Relaxed structures from a DFT study of interstitial O near the interface of SiO2 on Si3N4

They can include metastable forms and reference structures, such as a clean host or a free molecule. Learned potentials proposed many of the starting structures, and made any amorphous part.

A periodic cell (H11N81O76Si97, charge +1, net moment 1 μB), relaxed in r2SCAN:
265
Lattice="11.3 0 0 0 11.3 0 0.0291 0.0511 25.4063" pbc="T T T"
O 6.298 10.118 0.16
N 1.806 6.462 0.331
Si 6.873 8.603 0.276
Si 3.197 9.718 0.338
O 10.514 10.561 0.312
O 8.972 5.895 0.391
N 10.709 7.84 0.442
Si 9.623 2.2 0.627
O 4.961 5.926 0.799
N 4.183 8.358 0.84
O 11.063 2.909 0.908
N 1.658 9.249 0.887
Si 1.14 1.986 1.031
Si 6.088 4.797 1.055
N 3.756 11.128 1.117
N 8.265 3.039 1.171
Si 3.461 3.8 1.295
Si 5.485 10.879 1.291
Si 10.008 6.59 1.424
N 6.226 1.017 1.587
O 2.546 2.506 1.641
N 5.069 3.496 1.698
N 9.248 0.835 1.805
Si 1.539 6.107 1.944
N 6.638 7.945 1.868
Si 10.613 11.091 1.873
Si 7.746 1.559 2.003
N 11.22 5.482 1.963
N 0.664 0.854 2.201
N 2.713 4.927 2.323
N 7.096 5.253 2.393
Si 5.034 8.392 2.399
Si 1.294 9.161 2.578
Si 5.5 2.141 2.698
Si 8.023 3.854 2.668
N 5.202 10.033 2.823
N 10.97 9.739 2.857
Si 3.751 10.994 2.903
Si 7.409 6.873 2.962
N 9.161 7.023 2.956
H 10.257 9.028 2.981
N 1.49 7.51 3.058
N 7.075 2.533 3.335
Si 10.983 4.572 3.389
H 3.672 6.826 3.496
N 2.377 10.146 3.517
N 4.298 1.248 3.645
N 9.465 3.827 3.583
N 0.877 3.379 3.706
N 4.435 7.449 3.721
Si 0.692 1.649 3.817
Si 2.384 4.199 3.835
H 9.661 1.51 3.924
N 10.46 1.171 4.435
N 11.207 5.927 4.626
Si 9.699 6.631 4.604
N 6.875 7.209 4.627
N 2.448 5.627 4.718
Si 1.371 6.875 4.69
N 1.932 1.095 4.918
N 3.418 3.478 5.001
Si 3.502 1.82 5.12
Si 1.896 10.663 5.101
H 7.24 2.428 5.162
Si 5.278 7.13 5.182
Si 9.026 3.802 5.279
N 8.583 5.42 5.301
N 0.345 10.295 5.697
Si 10.31 0.214 5.788
N 7.947 2.617 5.878
H 11.153 4.3 5.949
N 9.288 7.704 5.914
Si 3.303 4.938 5.965
Si 7.832 6.716 5.992
N 4.861 5.614 6.07
N 10.431 3.621 6.174
N 1.904 7.68 6.154
N 3.11 10.118 6.221
N 8.939 10.608 6.307
H 5.562 10.661 6.417
N 5.111 8.232 6.558
N 4.142 1.511 6.725
Si 3.397 8.498 6.756
Si 9.307 9.011 6.957
Si 4.294 11.106 6.982
N 10.803 0.765 7.314
N 2.246 5.14 7.371
Si 0.387 10.539 7.394
Si 7.438 2.41 7.497
Si 5.779 5.222 7.489
N 7.01 6.485 7.462
N 6.053 3.497 7.689
Si 1.851 6.792 7.671
Si 10.342 3.478 7.827
N 7.706 9.103 7.795
Si 7.978 10.837 7.758
N 6.784 0.808 7.934
Si 6.342 8.08 7.882
Si 4.638 2.542 8.122
N 10.761 9.269 8.066
N 1.671 0.062 8.188
N 0.655 3.008 8.22
N 8.966 2.558 8.348
N 3.179 7.682 8.294
Si 0.604 1.362 8.433
Si 1.901 4.052 8.646
N 10.188 4.882 8.722
N 4.244 10.792 8.717
H 9.261 5.283 8.8
N 0.614 7.002 8.829
N 3.248 3.132 8.939
N 4.877 5.523 8.9
N 8.896 11.105 9.191
Si 5.661 0.354 9.252
Si 0.317 8.58 9.376
Si 9.445 1.407 9.531
Si 4.263 7.008 9.459
N 5.612 8.114 9.505
Si 2.652 10.901 9.485
N 5.059 1.832 9.732
H 5.224 4.969 9.676
Si 11.219 5.733 9.75
N 11.118 1.187 9.981
N 1.772 9.482 9.983
N 1.434 4.843 10.158
N 6.478 10.64 10.319
Si 3.54 2.301 10.444
N 2.425 0.954 10.697
N 9.914 6.295 10.74
Si 8.063 11.181 10.656
N 8.471 1.578 10.928
Si 5.873 9.133 10.854
N 3.726 6.527 11.046
N 11.088 8.488 11.043
Si 2.717 5.061 11.323
Si 0.671 0.816 11.403
Si 1.29 9.162 11.591
N 3.556 3.535 11.692
N 4.476 9.194 11.939
Si 10.313 7.311 11.99
O 7.044 8.794 11.99
N 8.694 10.783 12.248
Si 3.789 7.653 12.373
N 0.965 10.635 12.361
Si 9.092 1.229 12.461
N 10.801 1.584 12.603
N 2.101 8.026 12.624
O 2.17 5.389 12.829
H 9.38 9.298 12.765
O 5.528 4.848 12.913
Si 7.339 10.077 13.003
N 6.035 11.193 12.995
O 11.14 6.476 13.094
Si 4.448 3.635 13.212
N 9.537 8.369 13.249
Si 4.595 10.319 13.314
Si 1.394 6.664 13.417
O 5.375 2.358 13.514
O 8.02 1.728 13.601
O 3.253 11.194 13.554
H 10.358 8.57 13.831
Si 6.478 1.284 13.907
O 7.418 6.839 13.882
N 4.621 7.11 13.868
Si 1.716 10.76 13.897
Si 5.974 6.002 13.95
Si 0.101 1.885 14.159
O 1.191 3.067 14.221
Si 8.286 8.053 14.544
O 3.583 3.812 14.614
O 0.87 0.556 14.688
N 7.569 9.593 14.652
O 1.659 9.459 14.841
N 4.918 9.658 14.885
O 1.484 6.83 15.003
O 10.21 2.189 15.183
O 6.238 5.175 15.326
Si 4.672 8.049 15.34
O 6.387 0.693 15.434
Si 2.263 3.297 15.433
Si 6.295 10.368 15.654
O 9.197 7.83 15.846
Si 1.849 8.177 15.808
O 2.501 1.873 16.221
O 5.924 7.499 16.257
O 3.373 7.966 16.284
O 1.552 4.326 16.505
Si 6.486 6.013 16.693
Si 10.214 2.098 16.795
O 10.681 5.961 16.771
O 0.921 8.37 17.086
O 8.751 1.591 17.188
O 8.005 6.098 17.234
Si 9.427 6.886 17.166
O 6.169 10.112 17.25
O 0.122 1.164 17.303
Si 1.721 1.033 17.421
O 10.456 3.538 17.447
Si 0.233 4.733 17.398
O 1.974 10.722 17.612
O 5.616 5.277 17.792
O 4.745 2.921 18.341
Si 1.238 9.428 18.285
Si 8.009 1.859 18.593
O 7.345 3.34 18.638
O 9.711 7.648 18.573
O 4.382 0.291 18.746
O 2.303 1.776 18.736
Si 5.832 10.884 18.655
O 6.838 0.807 18.77
Si 5.872 4.013 18.762
O 11.077 9.87 18.829
O 0.572 5.119 18.913
Si 3.876 1.791 19.119
O 2.108 8.576 19.365
Si 9.962 8.934 19.555
O 9.1 1.521 19.726
O 8.52 9.613 19.776
O 6.007 9.92 19.949
O 5.747 4.68 20.215
O 3.83 6.605 20.218
Si 0.737 5.017 20.519
Si 2.52 7.523 20.549
O 3.995 2.231 20.663
O 1.855 3.871 20.737
O 1.306 6.495 20.936
Si 7.346 9.892 20.88
Si 4.834 5.669 21.11
O 10.57 8.754 21.056
Si 8.978 1.02 21.266
O 10.652 4.587 21.302
O 7.66 0.074 21.506
Si 3.15 3.306 21.524
O 10.231 0.072 21.645
O 2.939 8.446 21.816
O 8.949 2.444 22.039
O 3.988 4.61 22.006
O 5.791 6.596 21.989
O 7.256 8.761 22.036
Si 10.825 9.956 22.152
O 1.111 10.249 22.363
Si 10.04 3.579 22.463
O 2.667 2.469 22.793
Si 6.815 7.439 22.898
O 11.28 2.685 22.97
Si 2.182 9.217 23.002
O 8.099 6.516 23.287
O 10.11 9.435 23.499
Si 1.402 2.929 23.659
O 9.333 4.345 23.71
O 1.441 4.615 23.728
O 1.25 8.153 23.803
O 3.673 6.554 23.996
O 3.205 9.844 24.099
Si 8.317 5.377 24.439
N 6.11 7.781 24.421
Si 2.539 5.498 24.555
H 9.572 1.729 24.672
O 1.49 1.855 24.875
O 6.887 4.79 24.993
Si 4.687 7.171 25.138
Si 9.955 9.24 25.09
O 3.35 4.225 25.156
Si 1.063 7.973 25.391
O 8.441 8.87 25.382

A periodic cell (H11N81O76Si97, charge -1, net moment 1 μB), relaxed in r2SCAN:
265
Lattice="11.3 0 0 0 11.3 0 0.0291 0.0511 25.4063" pbc="T T T"
O 6.314 10.132 0.12
Si 6.883 8.613 0.241
N 1.8 6.457 0.297
Si 3.221 9.728 0.293
O 10.515 10.585 0.312
O 8.991 5.915 0.365
N 10.728 7.856 0.422
Si 9.642 2.238 0.657
O 4.991 5.923 0.784
N 4.193 8.362 0.803
N 1.679 9.265 0.844
O 11.096 2.932 0.901
Si 1.162 1.995 1.032
Si 6.125 4.803 1.07
N 3.789 11.141 1.067
N 8.311 3.089 1.244
Si 3.491 3.808 1.275
Si 5.52 10.905 1.261
Si 10.019 6.61 1.407
N 6.275 1.036 1.58
O 2.576 2.513 1.624
N 5.097 3.505 1.692
N 9.27 0.861 1.806
N 6.645 7.955 1.824
Si 1.538 6.113 1.916
Si 10.629 11.118 1.877
Si 7.782 1.591 2.041
N 11.217 5.492 1.966
N 0.685 0.871 2.197
N 2.721 4.939 2.276
N 7.118 5.276 2.414
Si 5.046 8.407 2.364
Si 1.318 9.181 2.543
Si 5.528 2.15 2.696
Si 8.05 3.885 2.758
N 10.995 9.754 2.833
N 5.224 10.048 2.779
N 9.172 7.084 2.906
Si 3.772 11.009 2.865
Si 7.418 6.915 2.95
N 1.504 7.526 3.013
H 10.281 9.043 2.955
N 7.087 2.545 3.372
Si 10.998 4.607 3.425
H 3.67 6.856 3.466
N 2.397 10.171 3.473
N 4.327 1.25 3.604
N 0.896 3.413 3.7
N 9.499 3.845 3.684
N 4.438 7.474 3.679
Si 0.718 1.686 3.814
Si 2.408 4.219 3.796
H 9.723 1.826 4.058
N 10.474 1.266 4.426
N 11.207 5.984 4.61
Si 9.696 6.696 4.554
N 6.867 7.338 4.58
N 2.464 5.646 4.668
Si 1.398 6.905 4.656
N 1.98 1.135 4.866
N 3.481 3.507 4.918
Si 3.545 1.849 5.081
Si 1.913 10.707 5.065
H 7.369 2.45 5.201
N 8.505 5.523 5.169
Si 5.281 7.194 5.154
Si 9.051 3.953 5.409
N 0.35 10.408 5.63
Si 10.303 0.316 5.784
N 9.297 7.769 5.845
N 8.053 2.673 5.929
Si 3.351 4.955 5.904
Si 7.823 6.822 5.941
N 4.9 5.652 6.007
N 1.948 7.703 6.097
N 3.115 10.146 6.178
H 11.004 4.75 6.263
H 5.587 10.715 6.254
N 8.942 10.679 6.263
N 10.303 4.06 6.511
N 5.117 8.282 6.527
N 4.192 1.54 6.658
Si 3.41 8.535 6.749
Si 9.329 9.083 6.886
Si 4.343 11.127 6.899
N 10.797 0.851 7.303
N 2.303 5.12 7.292
Si 0.403 10.645 7.337
Si 5.809 5.252 7.441
N 7.022 6.538 7.411
Si 7.486 2.442 7.538
N 6.089 3.529 7.634
Si 1.895 6.768 7.588
N 7.722 9.14 7.732
Si 8.012 10.876 7.748
N 6.813 0.825 7.885
Si 6.348 8.129 7.865
N 10.788 9.322 7.912
N 1.671 0.148 8.145
Si 4.683 2.553 8.078
Si 10.301 3.658 8.141
N 0.638 3.093 8.29
N 3.2 7.655 8.253
Si 0.575 1.429 8.485
N 8.956 2.621 8.466
Si 1.964 4.068 8.615
N 0.573 6.979 8.612
N 4.282 10.768 8.599
N 3.29 3.119 8.887
N 4.906 5.528 8.851
Si 5.676 0.331 9.197
Si 0.35 8.594 9.177
N 8.898 11.119 9.193
N 10.193 4.836 9.366
Si 4.281 6.997 9.441
Si 2.669 10.904 9.416
H 9.268 5.217 9.519
N 5.602 8.123 9.468
Si 9.434 1.419 9.631
H 5.224 4.935 9.609
N 5.127 1.835 9.651
Si 0.133 5.883 9.857
N 1.738 9.482 9.88
N 11.115 1.232 10.028
N 1.611 4.951 10.088
N 6.443 10.601 10.285
Si 3.594 2.239 10.389
N 2.588 0.865 10.594
Si 8.033 11.127 10.662
N 11.034 8.359 10.767
Si 5.795 9.115 10.861
N 8.379 1.528 10.964
N 3.806 6.5 11.038
N 10.677 6.97 10.966
Si 2.827 5.03 11.305
Si 0.708 0.963 11.525
Si 1.161 9.093 11.484
N 3.613 3.486 11.64
N 4.37 9.141 11.938
O 6.931 8.703 11.977
H 8.769 5.613 12.222
N 8.629 10.707 12.236
N 0.895 10.571 12.277
Si 9.853 6.58 12.423
Si 3.67 7.602 12.372
Si 8.964 1.14 12.511
N 1.915 7.869 12.493
N 10.593 1.531 12.674
O 2.239 5.331 12.797
O 5.487 4.78 12.987
H 9.849 8.863 12.983
Si 7.34 9.942 12.997
N 5.998 11.072 13.008
Si 4.403 3.554 13.216
O 11.054 5.833 13.24
Si 1.235 6.482 13.337
N 9.418 7.992 13.279
Si 4.529 10.255 13.316
O 5.28 2.249 13.52
O 3.199 11.147 13.542
O 7.904 1.655 13.653
Si 1.636 10.72 13.803
Si 6.382 1.172 13.917
N 4.508 7.061 13.888
Si 5.864 5.958 14.028
Si 11.312 1.832 14.143
O 7.291 6.784 14.09
O 1.089 3.036 14.237
O 3.51 3.726 14.606
Si 8.315 7.995 14.579
O 0.811 0.5 14.656
O 1.633 9.407 14.748
N 7.541 9.523 14.664
O 1.365 6.783 14.913
N 4.849 9.594 14.903
O 10.183 2.159 15.247
Si 2.176 3.244 15.414
O 6.046 5.118 15.422
Si 4.556 7.999 15.358
O 6.289 0.608 15.456
Si 6.257 10.274 15.634
Si 1.73 8.126 15.704
O 9.069 7.842 16.006
O 2.419 1.83 16.232
O 3.228 7.906 16.264
O 5.757 7.459 16.35
O 1.488 4.286 16.508
Si 6.357 5.991 16.749
Si 10.189 2.026 16.834
O 10.547 5.866 16.809
O 0.811 8.331 17.003
O 8.712 1.53 17.213
Si 9.317 6.821 17.226
O 0.066 1.053 17.348
O 7.882 6.045 17.302
O 6.158 10.047 17.254
Si 1.67 0.953 17.408
Si 0.171 4.677 17.403
O 10.454 3.437 17.554
O 1.947 10.644 17.594
O 5.519 5.258 17.888
Si 1.193 9.337 18.214
O 4.702 2.86 18.351
Si 7.96 1.818 18.596
O 7.293 3.296 18.636
Si 5.81 10.824 18.636
O 4.355 0.221 18.75
O 2.263 1.68 18.739
O 9.657 7.534 18.665
O 6.8 0.76 18.804
Si 5.818 3.959 18.781
O 11.056 9.779 18.824
O 0.554 5.112 18.906
Si 3.834 1.717 19.109
O 2.068 8.467 19.293
Si 9.941 8.863 19.562
O 9.05 1.515 19.746
O 8.518 9.593 19.777
O 5.992 9.874 19.95
O 3.82 6.55 20.217
O 5.718 4.579 20.265
Si 0.718 4.981 20.501
Si 2.501 7.471 20.51
O 3.954 2.17 20.657
O 1.825 3.821 20.724
Si 7.336 9.86 20.864
O 1.301 6.444 20.95
Si 4.814 5.612 21.115
O 10.55 8.724 21.074
Si 8.954 0.992 21.27
O 10.636 4.547 21.297
Si 3.122 3.259 21.507
O 7.649 11.331 21.524
O 10.226 0.061 21.628
O 2.921 8.432 21.756
O 3.943 4.569 22.013
O 5.778 6.543 21.989
O 7.252 8.718 22.013
O 8.935 2.407 22.07
Si 10.826 9.947 22.133
O 1.115 10.244 22.329
Si 10.032 3.547 22.464
O 2.648 2.429 22.786
Si 6.81 7.403 22.875
O 11.273 2.659 22.977
Si 2.189 9.207 22.955
O 8.097 6.484 23.263
O 10.132 9.456 23.5
Si 1.397 2.906 23.658
O 9.344 4.331 23.71
O 1.444 4.59 23.729
O 1.264 8.147 23.768
O 3.684 6.544 23.982
O 3.221 9.835 24.048
Si 8.332 5.369 24.433
N 6.12 7.775 24.395
Si 2.549 5.486 24.537
H 9.55 1.79 24.697
O 1.498 1.838 24.876
O 6.914 4.774 25.002
O 3.379 4.221 25.131
Si 4.702 7.163 25.123
Si 9.971 9.261 25.088
Si 1.079 7.981 25.359
O 8.454 8.876 25.354

A periodic cell (H11N81O76Si97, charge -2), relaxed in r2SCAN:
265
Lattice="11.3 0 0 0 11.3 0 0.0291 0.0511 25.4063" pbc="T T T"
O 6.301 10.161 0.128
Si 6.866 8.636 0.218
N 1.798 6.492 0.338
Si 3.213 9.748 0.292
O 10.494 10.604 0.316
O 9.019 5.901 0.352
N 10.715 7.887 0.415
Si 9.632 2.276 0.677
O 4.991 5.95 0.787
N 4.189 8.385 0.805
O 11.08 2.977 0.93
N 1.674 9.291 0.867
Si 1.15 2.045 1.043
Si 6.123 4.83 1.081
N 3.776 11.166 1.077
N 8.302 3.121 1.276
Si 3.476 3.855 1.324
Si 5.509 10.934 1.272
Si 10.012 6.638 1.403
N 6.267 1.064 1.608
O 2.555 2.561 1.66
N 5.088 3.54 1.722
N 9.262 0.892 1.82
N 6.635 7.987 1.816
Si 10.622 11.149 1.878
N 11.214 5.539 1.998
Si 1.537 6.162 1.964
Si 7.776 1.622 2.067
N 0.672 0.914 2.21
N 2.722 4.988 2.341
N 7.114 5.312 2.426
Si 5.037 8.437 2.368
Si 1.315 9.222 2.573
Si 5.521 2.184 2.722
Si 8.043 3.921 2.787
N 5.209 10.08 2.79
N 9.158 7.135 2.9
H 10.279 9.075 2.941
N 10.989 9.795 2.85
Si 3.76 11.049 2.885
Si 7.403 6.957 2.957
N 1.494 7.574 3.07
N 7.081 2.576 3.4
Si 10.986 4.656 3.457
H 3.639 6.914 3.488
N 2.388 10.216 3.514
N 4.312 1.298 3.634
N 0.882 3.461 3.742
N 9.49 3.888 3.721
N 4.424 7.513 3.692
Si 0.709 1.727 3.837
Si 2.39 4.278 3.865
H 9.718 1.867 4.112
N 10.472 1.301 4.465
N 11.178 6.042 4.637
Si 9.675 6.768 4.558
N 6.843 7.407 4.586
N 2.43 5.708 4.737
Si 1.363 6.965 4.734
N 1.97 1.177 4.898
N 3.437 3.564 5.009
Si 3.534 1.899 5.125
N 8.471 5.597 5.146
Si 1.907 10.751 5.117
H 7.38 2.504 5.236
Si 5.259 7.246 5.178
Si 9.035 4.04 5.445
N 0.349 10.45 5.704
Si 10.306 0.353 5.83
Si 7.807 6.891 5.945
N 9.286 7.834 5.87
N 8.054 2.75 5.967
Si 3.307 5.038 5.988
N 4.875 5.706 6.04
N 1.876 7.755 6.208
N 3.101 10.196 6.244
H 10.938 4.919 6.31
N 8.944 10.726 6.323
H 5.564 10.723 6.459
N 10.247 4.228 6.579
N 5.092 8.321 6.562
N 4.192 1.583 6.695
Si 3.381 8.575 6.81
Si 9.336 9.13 6.954
Si 4.294 11.184 7.012
N 10.777 0.902 7.348
N 2.264 5.239 7.386
N 7.019 6.595 7.414
Si 0.397 10.691 7.42
Si 5.798 5.318 7.468
Si 7.484 2.526 7.577
N 6.08 3.593 7.669
Si 1.826 6.877 7.77
N 7.729 9.201 7.794
Si 8.014 10.946 7.813
N 6.817 0.915 7.943
Si 6.353 8.179 7.894
N 10.801 9.35 8.009
Si 4.688 2.603 8.115
N 1.667 0.26 8.192
Si 10.286 3.809 8.204
N 0.614 3.183 8.275
N 3.18 7.763 8.335
Si 0.553 1.528 8.489
N 8.949 2.751 8.511
Si 1.96 4.116 8.649
N 4.233 10.906 8.732
N 3.284 3.158 8.889
N 4.901 5.607 8.872
N 0.611 7.072 8.979
N 8.91 11.242 9.244
Si 5.681 0.425 9.278
Si 0.297 8.731 9.417
N 10.224 4.949 9.464
Si 4.284 7.075 9.494
N 5.64 8.18 9.49
Si 2.611 11.049 9.521
H 5.206 5.011 9.634
Si 9.422 1.546 9.664
N 5.115 1.924 9.73
H 9.324 5.067 9.905
N 1.715 9.668 9.989
N 11.108 1.349 10.055
N 1.661 4.87 10.161
Si 0.222 5.822 10.167
N 6.504 10.699 10.314
Si 3.583 2.381 10.451
N 2.438 1.089 10.717
Si 8.075 11.252 10.736
Si 5.926 9.175 10.876
N 8.427 1.661 11.036
H 8.797 7.28 11.002
N 10.937 8.826 10.977
N 3.774 6.552 11.054
Si 2.838 5.098 11.391
Si 0.635 0.988 11.533
Si 1.219 9.33 11.649
N 3.683 3.582 11.707
N 11.072 6.305 11.745
Si 9.991 7.66 11.777
O 7.147 8.818 11.923
N 4.564 9.188 11.911
Si 3.671 7.729 12.34
N 8.735 10.855 12.291
N 2.122 8.264 12.538
N 0.879 10.85 12.455
Si 9.074 1.272 12.572
N 10.739 1.812 12.676
O 2.045 5.358 12.781
O 5.708 4.766 12.882
Si 7.476 9.999 13.038
N 6.093 11.09 13.066
Si 4.573 3.623 13.237
Si 0.529 5.78 13.199
Si 4.61 10.227 13.32
N 9.652 8.174 13.373
O 5.378 2.274 13.594
O 10.914 4.494 13.623
O 3.232 11.018 13.555
O 8.008 1.704 13.749
N 4.653 7.047 13.721
H 10.371 8.817 13.701
Si 11.18 2.916 13.908
Si 6.028 6.012 13.871
O 7.463 6.816 13.859
Si 6.471 1.176 13.999
Si 1.661 10.744 14.014
O 1.478 2.84 14.087
O 0.632 6.723 14.52
Si 8.427 7.967 14.532
O 3.68 3.931 14.59
O 1.102 9.34 14.646
N 7.6 9.476 14.671
N 4.869 9.517 14.901
O 1.347 0.417 15.212
O 10.363 2.52 15.236
Si 4.446 7.899 15.204
O 6.243 5.205 15.281
Si 1.365 7.919 15.336
Si 2.37 3.298 15.371
O 6.349 0.533 15.507
Si 6.285 10.176 15.628
O 2.929 7.649 15.652
O 9.077 7.738 15.995
O 2.701 2.026 16.275
O 1.441 4.358 16.309
O 5.472 7.354 16.372
Si 6.252 5.959 16.701
Si 10.321 2.038 16.772
O 10.369 5.676 16.835
Si 1.683 0.727 16.883
O 0.774 8.032 16.857
O 8.794 1.602 17.069
O 0.066 0.925 17.185
O 6.218 9.885 17.23
Si 9.233 6.738 17.252
O 1.973 10.39 17.325
Si 0.203 4.641 17.365
O 7.719 6.132 17.387
O 10.669 3.312 17.704
O 5.398 5.027 17.671
Si 1.214 9.137 17.981
O 4.655 2.704 18.366
O 2.202 1.316 18.452
Si 7.999 1.763 18.45
O 7.254 3.203 18.528
O 6.897 0.639 18.637
Si 5.865 10.728 18.57
O 4.408 0.077 18.683
Si 5.763 3.828 18.674
O 9.637 7.431 18.686
O 11.101 9.61 18.664
O 0.648 5.19 18.827
Si 3.693 1.516 18.955
O 2.079 8.324 19.149
Si 10 8.794 19.506
O 9.056 1.484 19.646
O 8.591 9.547 19.762
O 6.054 9.812 19.91
O 5.753 4.591 20.109
O 3.842 6.537 20.196
Si 0.714 4.978 20.426
Si 2.498 7.44 20.44
O 3.717 1.97 20.536
O 1.753 3.765 20.668
Si 7.388 9.817 20.82
O 1.323 6.407 20.944
Si 4.833 5.545 21.029
O 10.629 8.734 21.03
Si 8.977 0.98 21.173
O 10.618 4.559 21.227
Si 3.061 3.156 21.391
O 7.689 11.299 21.467
O 10.257 0.069 21.569
O 2.873 8.434 21.694
O 3.964 4.44 21.85
O 8.955 2.397 21.979
O 5.779 6.447 21.986
O 7.25 8.677 21.979
Si 10.849 9.961 22.091
Si 10.02 3.557 22.396
O 1.125 10.267 22.355
O 2.628 2.444 22.764
Si 6.785 7.375 22.843
Si 2.191 9.197 22.93
O 11.261 2.702 22.968
O 8.086 6.496 23.276
O 10.137 9.484 23.471
Si 1.392 2.943 23.637
O 9.305 4.321 23.652
O 1.443 4.623 23.737
O 1.274 8.15 23.78
O 3.669 6.55 23.989
O 3.221 9.821 24.044
Si 8.333 5.366 24.421
N 6.098 7.794 24.37
Si 2.527 5.513 24.565
H 9.542 1.835 24.714
O 1.487 1.903 24.887
O 6.916 4.786 25.018
Si 4.692 7.183 25.118
Si 9.959 9.287 25.058
O 3.353 4.258 25.182
O 8.438 8.898 25.32
Si 1.073 8.01 25.372
